Relaxed structures: I4/mmm ZrH2(101) on P-3m1 Co2AlSi2(0001)

4 cells of ZrH2(101) on 3 of Co2AlSi2(0001), with [1-1-1] along [1-100]; the film is strained by +2.9% and −4.1% in the plane and +0.9% along its normal. The learned potential PET-MAD placed the film on the substrate, for up to three pairs of terminations. DFT then relaxed up to 6 Å on each side of the interface, with the rest of the substrate held and the rest of the film rigid, and the same atoms of each slab alone.

The interface (9 Al, 18 Co, 32 H, 18 Si and 16 Zr atoms), relaxed in r2SCAN+rVV10:
93
Lattice="0 6.7271 0 -5.8258 -3.3635 0 0 0 38.4" pbc="T T F"
Si -1.942 -1.116 7.293
Si -3.884 2.247 7.293
Si 0 2.247 7.293
Co -3.882 -2.237 8.037
Co -5.824 1.126 8.037
Co -1.94 1.126 8.037
Al -3.884 0.006 8.706
Al 0 0.006 8.706
Al -1.942 3.369 8.706
Co -1.942 -1.116 9.581
Co -3.884 2.248 9.581
Co 0 2.248 9.581
Si -3.884 -2.237 10.372
Si -1.942 1.126 10.372
Si 0 4.49 10.372
Si -1.943 -1.119 11.807
Si -3.885 2.244 11.807
Si -0.001 2.244 11.807
Co -3.884 -2.242 12.644
Co -1.942 1.121 12.644
Co 0 4.485 12.644
Al -3.884 0 13.385
Al 0 0 13.385
Al -1.942 3.363 13.385
Co -1.942 -1.121 14.126
Co -3.884 2.242 14.126
Co 0 2.242 14.126
Si -3.889 -2.235 14.972
Si -5.825 1.126 14.973
Si -1.946 1.123 14.973
Si -1.937 -1.112 16.383
Si -3.88 2.258 16.384
Si -0.002 2.254 16.384
Co -3.869 -2.225 17.207
Co -1.946 1.144 17.208
Co 0 4.487 17.209
Al -5.823 -3.348 17.957
Al -3.882 0.015 17.956
Al -1.938 3.377 18.015
Co -0.025 2.241 18.765
Co -3.884 2.291 18.759
Co -1.912 5.608 18.757
Si -3.891 -2.162 19.468
Si -5.763 1.13 19.47
Si -1.99 1.084 19.469
Zr -5.814 -3.311 21.072
H -3.87 0.06 21.287
H -0.977 1.726 21.586
H -3.873 3.453 21.626
H -0.92 5.086 21.618
Zr -2.851 -1.564 21.871
Zr -5.78 -0.007 21.894
Zr -2.96 1.75 21.876
H -4.811 -1.671 22.595
H -1.885 0.098 22.593
H -4.874 1.738 22.603
H -1.921 3.422 22.591
H -5.779 -3.318 23.962
H -2.863 -1.649 24.001
H -5.796 0.049 24.016
H -2.862 1.74 24.005
Zr -4.81 -1.652 24.668
Zr -1.88 0.053 24.663
Zr -4.824 1.734 24.675
Zr -1.9 3.409 24.703
H -3.824 0.03 25.424
H -0.911 1.714 25.415
H -3.833 3.393 25.415
H -0.919 5.084 25.417
H -4.747 -1.719 26.816
H -1.834 -0.037 26.816
H -4.747 1.645 26.816
H -1.834 3.327 26.816
Zr -3.765 -0.054 27.513
Zr -0.853 1.628 27.513
Zr -3.765 3.31 27.513
Zr -0.853 4.991 27.513
H -5.691 -0.077 28.295
H -2.778 1.605 28.295
H -5.691 3.287 28.295
H -2.778 4.968 28.295
H -3.671 -0.2 29.661
H -0.758 1.482 29.661
H -3.671 3.164 29.661
H -0.758 4.845 29.661
Zr -5.601 -0.217 30.347
Zr -2.688 1.464 30.347
Zr -5.601 3.146 30.347
Zr -2.688 4.828 30.347
H -4.623 -1.901 31.206
H -1.71 -0.22 31.206
H -4.623 1.462 31.206
H -1.71 3.144 31.206

The strained slab of I4/mmm ZrH2(101) alone (32 H and 16 Zr atoms), relaxed in r2SCAN+rVV10:
48
Lattice="0 6.7271 0 -5.8258 -3.3635 0 0 0 24" pbc="T T F"
H -3.978 0.221 6.873
H -1.065 1.903 6.873
H -3.978 3.584 6.873
H -1.065 5.266 6.873
Zr -3.01 -1.461 7.728
Zr -0.097 0.221 7.728
Zr -3.01 1.903 7.728
Zr -0.097 3.585 7.728
H -4.94 -1.471 8.423
H -2.027 0.21 8.423
H -4.94 1.892 8.423
H -2.027 3.574 8.423
H -2.934 -1.524 9.78
H -0.021 0.158 9.78
H -2.934 1.839 9.78
H -0.021 3.521 9.78
Zr -4.864 -1.536 10.561
Zr -1.951 0.145 10.561
Zr -4.864 1.827 10.561
Zr -1.951 3.509 10.561
H -3.878 0.126 11.284
H -0.965 1.807 11.284
H -3.878 3.489 11.284
H -0.965 5.171 11.284
H -4.766 -1.65 12.684
H -1.853 0.032 12.684
H -4.766 1.714 12.684
H -1.853 3.396 12.684
Zr -3.785 0.015 13.381
Zr -0.872 1.697 13.381
Zr -3.785 3.378 13.381
Zr -0.872 5.06 13.381
H -5.71 -0.008 14.163
H -2.797 1.674 14.163
H -5.71 3.355 14.163
H -2.797 5.037 14.163
H -3.69 -0.131 15.529
H -0.777 1.551 15.529
H -3.69 3.232 15.529
H -0.777 4.914 15.529
Zr -5.62 -0.148 16.215
Zr -2.708 1.533 16.215
Zr -5.62 3.215 16.215
Zr -2.708 4.897 16.215
H -4.642 -1.832 17.074
H -1.729 -0.151 17.074
H -4.642 1.531 17.074
H -1.729 3.213 17.074
